Relaxed structures: amorphous Si15Te50S35

A learned potential made each cell by melting and quenching, and DFT then relaxed it at 0 K.

A cell of the glass, with its volume free (35 S, 15 Si and 50 Te atoms), relaxed in r2SCAN+rVV10:
100
Lattice="14.8121 0 0 0 14.8121 0 0 0 14.8121" pbc="T T T"
Te 5.656 9.157 0.101
S 9.215 12.652 0.188
Si 9.259 10.492 0.312
Si 11.295 13.077 0.289
S 11.63 0.368 0.392
Te 3.005 12.485 0.494
Te 7.936 1.153 0.617
S 1.791 2.156 0.623
S 14.359 10.072 0.669
Te 9.892 6.48 1.163
S 13.691 6.582 1.22
Si 0.298 8.157 1.231
Te 5.494 11.733 1.373
Si 12.386 10.234 1.498
Te 4.21 5.576 1.987
S 12.151 12.278 2.06
S 8.711 10.042 2.334
Te 4.512 8.205 2.527
Te 8 4.909 2.58
Si 9.971 8.354 2.827
Te 6.709 0.346 2.975
Te 0.53 14.321 3.111
Si 14.494 6.293 3.191
S 11.985 9.072 3.23
S 0.63 4.371 3.278
S 0.973 7.995 3.255
Te 3.159 0.271 3.492
S 12.691 2.537 3.789
Te 0.587 11.65 3.758
Te 6.228 2.723 4.324
S 10.111 0.56 4.77
Si 14.02 3.885 4.806
S 9.19 7.834 4.768
Te 3.758 10.781 4.927
Te 9.293 5.418 4.956
Te 13.031 6.162 5.202
Si 11.857 1.487 5.448
Te 6.071 9.45 5.509
Te 5.689 5.718 5.552
Te 2.842 5.85 5.861
Te 7.832 11.615 5.955
S 11.442 11.505 6.169
S 13.32 0.163 6.296
Te 2.828 0.292 6.252
Te 14.638 11.231 6.346
Te 5.802 13.443 6.367
S 0.287 3.175 6.526
Te 9.899 14.031 6.862
S 11.665 2.83 7.129
Te 4.622 2.23 7.152
Si 13.596 1.943 7.437
Te 2.382 11.278 7.517
Te 2.48 7.605 7.845
Te 6.393 6.793 7.963
S 8.565 0.907 8.128
Si 11.253 10.787 8.08
S 10.462 8.77 8.209
Te 7.014 14.001 8.906
S 13.458 6.855 9.055
Te 2.781 2.242 9.236
S 10.143 12.234 9.214
S 13.06 10.396 9.25
S 14.2 1.504 9.409
Si 12.146 8.495 9.46
Te 6.061 4.602 9.626
Te 0.902 12.887 9.601
Te 5.093 11.519 9.702
Te 12.371 14.753 9.897
Te 2.742 5.96 10.113
Te 7.117 9.692 10.108
Te 3.072 14.531 10.503
Te 8.659 4.398 10.574
S 1.331 9.045 10.899
Si 12.949 6.361 11.061
Te 5.925 0.934 11.155
S 12.326 4.32 11.205
Te 9.099 11.193 11.277
S 11.606 7.958 11.469
Te 3.865 7.942 11.625
Te 0.958 11.116 11.845
S 11.547 1.022 11.877
Te 8.504 6.775 11.999
S 0.912 3.146 12.113
Te 4.036 11.992 12.416
Si 13.956 4.252 12.593
S 14.438 6.322 12.589
Te 4.671 3.005 13.041
Te 5.986 6.463 13.102
S 12.279 12.619 13.248
Te 6.139 13.819 13.204
S 14.746 0.036 13.397
Si 12.617 14.726 13.354
S 8.034 9.812 13.566
Si 0.362 2.083 13.892
S 13.457 3.26 14.42
Te 3.668 0.695 14.474
Te 6.947 3.57 14.601
S 1.905 8.038 14.64
S 11.182 9.685 14.636
Te 2.359 5.685 14.673

A cell of the glass, with its volume free (35 S, 15 Si and 50 Te atoms), relaxed in r2SCAN+rVV10:
100
Lattice="14.6779 0 0 0 14.6779 0 0 0 14.6779" pbc="T T T"
Te 13.325 8.201 0.624
S 0.442 4.863 0.765
Te 1.507 9.236 0.85
Te 3.793 11.202 1.095
Te 12.94 1.999 1.224
Te 5.977 7.244 1.195
Te 7.896 11.421 1.192
Te 13.94 12.767 1.681
Te 10.527 0.967 2.026
Te 10.142 7.671 2.005
Te 6.901 2.357 2.127
Te 9.3 3.675 2.134
Te 1.18 14.616 2.352
Te 13.095 4.796 2.451
Te 3.384 3.997 2.609
Te 5.925 10.059 2.63
Te 2.86 6.692 3.04
Te 7.909 6.346 3.08
Te 3.04 12.844 3.304
Te 8.837 12.574 3.509
Te 11.339 11.343 3.785
Te 0.285 6.985 4.197
Te 0.92 9.711 4.216
Te 5.79 3.492 4.402
Te 11.22 8.606 4.439
Te 11.788 0.764 4.528
S 11.412 5.406 4.536
Te 0.063 3.75 4.823
S 6.016 14.425 5.61
S 2.911 0.925 5.75
S 8.145 2.877 5.748
Te 4.677 6.367 5.664
Si 12.691 4.747 6.035
S 7.552 8.907 5.994
S 10.173 14.43 6.029
S 4.706 11.11 6.335
S 14.383 0.28 6.578
Te 14.105 10.065 6.553
Si 4.669 0.751 6.941
Te 11.272 12.379 6.869
Si 5.679 12.886 7.048
Si 1.379 1.517 7.118
S 1.081 3.587 7.118
Si 6.449 10.249 7.217
S 6.349 5.803 7.433
S 13.479 6.232 7.385
Te 2.659 7.46 7.362
S 11.736 3.516 7.506
Si 7.431 2.444 7.639
S 5.241 2.648 7.689
Si 7.269 7.668 7.731
S 7.484 12.024 7.756
S 7.938 0.537 8.491
S 4.471 13.923 8.452
Si 14.32 0.092 8.704
S 9.091 7.158 8.716
Si 12.701 4.876 8.832
Te 10.059 9.367 8.83
S 6.048 9.001 8.883
S 1.543 0.96 9.175
Te 1.563 9.946 9.199
S 8.202 3.597 9.322
Te 2.748 5.577 9.342
S 10.63 12.685 9.346
S 14.133 12.794 9.444
S 12.556 0.942 9.518
Te 13.634 9.061 9.466
S 14.05 3.928 10.2
Si 12.311 13.628 10.239
Si 7.943 1.693 10.274
S 11.584 5.98 10.294
Te 5.039 5.949 10.805
S 5.998 1.915 11.217
S 7.176 13.33 11.289
Te 9.286 10.413 11.377
S 9.543 1.131 11.604
Si 13.158 5.309 11.552
S 13.226 10.364 11.566
Te 4.845 11.089 11.64
Te 2.683 9.453 11.773
Si 5.995 0.105 12.348
S 0.073 6.565 12.255
Te 0.363 14.521 12.436
Te 7.483 8.798 12.646
Te 2.283 3.061 12.704
Si 8.594 14.172 12.686
Te 7.684 4.63 12.805
Te 12.394 13.718 12.802
Te 3.818 13.762 12.915
Te 11.713 9.357 13.093
S 0.139 2.137 13.246
Te 3.939 6.721 13.256
S 12.279 4.823 13.436
Te 9.248 6.747 13.481
S 9.8 12.78 13.592
S 7.211 0.348 14.088
Si 13.93 6.001 14.151
Te 0.798 11.732 14.292
Te 3.69 1.563 14.481
Te 5.527 4.638 14.639

A cell of the glass, with its volume free (35 S, 15 Si and 50 Te atoms), relaxed in r2SCAN+rVV10:
100
Lattice="14.8212 0 0 0 14.8212 0 0 0 14.8212" pbc="T T T"
S 10.093 10.186 0.044
Si 10.204 3.344 0.135
S 10.968 5.362 0.191
Te 0.185 7.948 0.282
Si 5.898 6.735 0.35
Si 12.183 10.301 0.362
S 11.306 1.774 1.046
Si 9.011 5.698 0.971
S 8.328 3.682 1.095
S 7.361 11.807 1.081
S 5.292 8.566 1.295
Si 9.239 11.317 1.706
Te 1.595 11.133 1.756
S 5.636 5.421 2.029
Te 3.78 12.936 2.043
Te 6.712 14.518 2.072
S 2.362 6.576 2.249
S 0.434 0.479 2.4
S 12.855 10.106 2.373
S 3.436 2.147 2.484
S 10.642 12.808 2.475
Si 4.428 7.09 2.569
S 8.967 6.829 2.777
S 14.134 3.815 3.111
Te 5.74 1.998 3.425
S 9.369 10.04 3.452
Si 11.248 11.025 3.487
Si 2.243 0.774 3.561
S 12.593 6.835 3.673
Si 14.545 1.858 3.846
S 10.624 3.99 3.764
Si 10.584 6.127 3.948
Si 2.203 7.333 4.231
S 3.15 13.838 4.275
Te 8.632 1.401 4.503
Si 12.569 3.596 4.543
S 0.972 9.049 4.473
S 4.316 7.622 4.604
S 12.704 1.487 4.874
S 1.364 1.835 5.211
Te 6.905 14.228 5.386
S 11.81 10.689 5.501
S 1.336 6.09 5.699
Si 12.459 6.616 5.806
Te 4.878 11.138 5.83
Te 6.501 4.754 5.949
S 10.315 6.823 5.951
Te 13.724 12.017 6.223
S 12.982 4.605 6.391
Si 0.716 8.058 6.392
Te 8.997 12.747 6.516
Te 8.298 2.874 6.847
Te 4.25 3.424 6.835
S 13.48 7.962 7.077
Te 6.76 9.868 7.502
Te 2.776 11.739 7.505
Te 10.368 0.019 7.623
S 1.832 8.932 7.858
Te 3.861 14.341 7.866
Te 1.457 1.117 8.322
Te 5.369 7.481 8.425
Te 12.545 12.446 8.646
Te 10.422 4.348 8.959
Te 4.263 4.544 9.372
Te 1.601 5.527 9.377
Te 13.801 2.54 9.494
Te 11.109 8.866 9.731
Te 8.833 10.36 9.748
Te 6.9 0.349 10.039
Te 6.119 12.497 10.115
Te 7.656 7.023 10.162
Te 9.626 0.065 10.327
Te 8.014 4.216 10.284
Te 3.191 10.503 10.545
Te 13.712 10.623 10.504
Te 1.223 12.445 10.615
Te 2.667 0.673 10.758
Te 13.152 0.243 10.933
Te 12.244 5.08 10.967
Te 4.817 7.185 11.515
Te 1.68 7.284 11.456
Te 10.563 7.192 11.856
Te 1.461 2.827 12.058
Te 11.719 12.477 12.477
Te 7.008 11.792 12.682
S 10.044 2.595 12.98
S 13.264 1.028 13.262
Te 3.439 10.403 13.39
Te 0.498 5.714 13.567
S 10.126 14.045 13.627
Te 4.73 13.009 13.672
Si 11.228 1.023 13.843
S 4.493 6.034 13.771
Te 1.017 11.681 13.913
Te 5.304 2.823 13.978
S 12.968 8.748 13.952
Te 6.721 0.459 14.065
Te 2.713 1.984 14.361
S 7.88 6.846 14.376
S 12.92 12.245 14.558

A cell of the glass, with its volume free (35 S, 15 Si and 50 Te atoms), relaxed in r2SCAN+rVV10:
100
Lattice="14.6516 0 0 0 14.6516 0 0 0 14.6516" pbc="T T T"
S 14.359 9.648 0.129
Te 12.229 3.433 0.313
Te 14.284 0.066 0.395
Te 4.523 1.127 0.721
S 8.721 9.313 0.731
Te 9.974 0.557 0.904
Si 13.235 5.625 0.962
S 11.878 7.289 1.245
Si 6.677 9.264 1.23
Te 4.795 4.372 1.363
Te 1.04 2.17 1.812
S 5.657 11.029 1.887
Te 12.05 11.801 1.986
S 2.762 8.888 2.218
Te 9.495 12.75 2.326
Te 6.08 0.094 2.73
Te 8.892 5.619 2.659
Te 11.624 2.464 2.814
Te 0.128 5.46 2.942
S 6.147 7.992 2.876
Si 4.657 9.505 3.007
Te 7.702 3.118 3.103
S 1.36 11.73 3.308
Te 13.848 8.085 3.649
Te 14.119 1.16 3.826
S 10.142 9.05 3.826
Si 2.114 9.855 4.009
S 10.659 5.637 4.367
Te 8.921 11.155 4.876
S 1.763 0.118 4.968
Te 4.324 2.168 4.959
Te 3.655 6.082 5.003
S 4.058 10.067 4.961
Si 1.091 12.819 5.13
Si 10.263 7.541 5.237
S 0.857 8.726 5.294
Te 10.663 0.321 5.579
Te 6.581 3.748 5.653
S 13.687 12.705 5.795
Te 4.836 13.723 5.808
Te 7.605 13.744 5.791
Te 2.299 3.889 5.984
S 8.354 7.257 6.215
S 10.214 2.474 6.499
S 11.951 7.692 6.579
S 1.948 11.775 6.818
Te 7.66 9.422 7.013
Te 12.926 4.335 7.239
Te 14.364 2.015 7.308
Te 4.682 7.084 7.32
S 0.133 5.883 7.57
Si 14.63 12.086 7.606
Te 8.052 2.093 7.759
Te 11.085 13.534 8.005
Te 4.98 4.405 8.449
Te 3.955 14.061 8.446
S 13.584 10.495 8.514
Te 9.287 5.348 8.763
Te 11.052 7.528 8.846
Te 9.379 9.955 9.133
S 7.458 11.791 9.227
S 0.069 13.433 9.25
S 2.614 9.653 9.38
Te 5.5 1.398 9.51
Te 9.488 0.293 9.727
Te 1.196 2.694 9.656
Si 0.421 5.913 9.694
S 2.485 6.155 10.07
Si 13.573 11.865 10.2
S 5.895 8.73 10.406
Te 11.566 2.025 10.5
S 14.401 7.77 10.573
Si 1.849 8.105 10.65
S 14.324 4.209 10.753
Si 6.677 10.684 10.836
S 11.671 12.272 10.875
Te 5.892 5.017 11.023
Si 4.051 9.691 10.964
Te 10.089 4.204 11.151
S 4.84 11.573 11.527
S 0.152 11.102 11.783
Te 3.915 3.309 12.136
Te 2.678 14.544 12.089
S 8.22 10.634 12.325
S 2.879 8.659 12.433
Te 0.04 0.897 12.519
S 8.665 7.082 12.596
S 11.896 8.997 12.733
Te 6.779 1.538 13.069
Si 13.289 10.579 13.174
Si 7.922 8.809 13.419
Te 8.283 13.974 13.564
S 14.074 6.273 13.741
Te 11.979 12.584 13.928
S 5.847 8.626 14.018
Te 2.752 4.758 14.157
Te 6.831 5.585 14.255
Si 13.031 8.061 14.264
Te 3.359 13.367 14.418
Te 8.422 3.32 14.524

A cell of the glass, with its volume free (35 S, 15 Si and 50 Te atoms), relaxed in r2SCAN+rVV10:
100
Lattice="14.7252 0 0 0 14.7252 0 0 0 14.7252" pbc="T T T"
Te 2.625 10.755 0.338
Te 9.749 3.818 0.494
Te 6.477 0.869 0.933
S 1.231 6.504 1.041
Te 1.124 2.281 1.127
Te 9.748 9.743 1.083
Te 4.967 4.5 1.156
Te 5.688 9.703 1.292
Te 6.176 12.837 1.439
Te 0.058 9.148 1.528
Te 12.618 1.614 1.717
Te 10.142 12.404 1.736
Te 14.633 11.986 1.948
S 10.285 0.767 2.101
S 12.928 5.374 2.523
Si 0.363 5.502 2.639
Te 4.516 1.793 2.671
Te 8.049 3.66 2.804
Te 8.236 6.595 2.897
S 1.401 3.698 3.095
Te 0.794 0.175 3.192
Te 7.82 9.537 3.171
Te 3.747 9.53 3.298
Te 12.328 12.177 3.482
Te 3.421 14.014 3.548
Si 9.853 1.07 4.168
S 7.993 0.014 4.278
Si 13.063 6.499 4.322
S 12.269 8.492 4.288
S 9.703 3.174 4.53
S 0.465 6.526 4.535
Te 6.261 6.101 4.859
Te 0.984 10.257 5.142
Te 5.566 8.734 5.293
S 11.466 0.626 5.486
S 9.919 12.152 5.69
S 3.283 4.65 5.773
Si 8.111 13.335 5.932
S 11.909 5.75 5.954
S 6.365 12.282 6.01
Si 11.328 7.798 6.058
S 9.257 8.247 6.17
S 6.176 2.301 6.316
Te 3.026 12.466 6.42
Te 13.647 11.734 6.648
S 14.376 3.406 6.675
Si 10.685 13.83 6.795
Si 4.346 3.171 6.93
Si 1.719 3.79 6.981
Te 1.657 8.466 7.142
S 2.696 1.882 7.231
Te 0.712 13.758 7.207
S 8.821 14.438 7.653
S 8.551 4.361 7.848
S 11.929 8.701 7.918
Si 6.847 3.157 8.183
Si 9.813 8.863 8.152
S 12.21 13.449 8.158
Te 4.919 13.479 8.396
S 1.559 5.029 8.718
S 4.988 3.98 8.811
Si 14.433 3.983 8.77
Te 5.243 7.169 8.753
S 9.055 10.705 8.873
S 5.85 9.459 9.103
S 11.093 2.153 9.201
Te 2.146 10.292 9.179
Si 9.275 3.23 9.511
S 12.878 5.171 9.6
S 8.936 7.526 9.56
S 14.649 2.159 9.833
S 7.541 2.037 9.874
Si 7.818 9.297 9.949
Te 3.005 14.651 10.034
Si 11.758 3.628 10.61
Te 13.012 10.868 10.654
S 9.867 4.437 11.164
Te 4.208 6.305 11.229
Te 0.928 9.052 11.411
Te 14.207 13.176 11.508
Te 2.241 12.544 11.65
Te 7.142 13.435 11.553
Si 14.709 2.897 11.866
S 7.781 9.519 12.041
S 0.662 4.856 12.21
S 12.611 2.955 12.446
Te 5.92 11.162 12.471
Te 3.454 2.384 12.557
Te 3.337 8.477 12.743
Te 10.867 0.285 12.786
Te 6.877 6.298 12.781
S 1.069 1.375 12.874
Te 11.815 9.856 12.969
Te 6.208 3.714 13.523
Te 9.127 12.93 13.51
Te 13.599 8.03 13.965
Te 2.425 4.562 14.059
Te 4.08 13.093 14.297
Te 9.476 6.341 14.365
Te 12.948 14.393 14.487
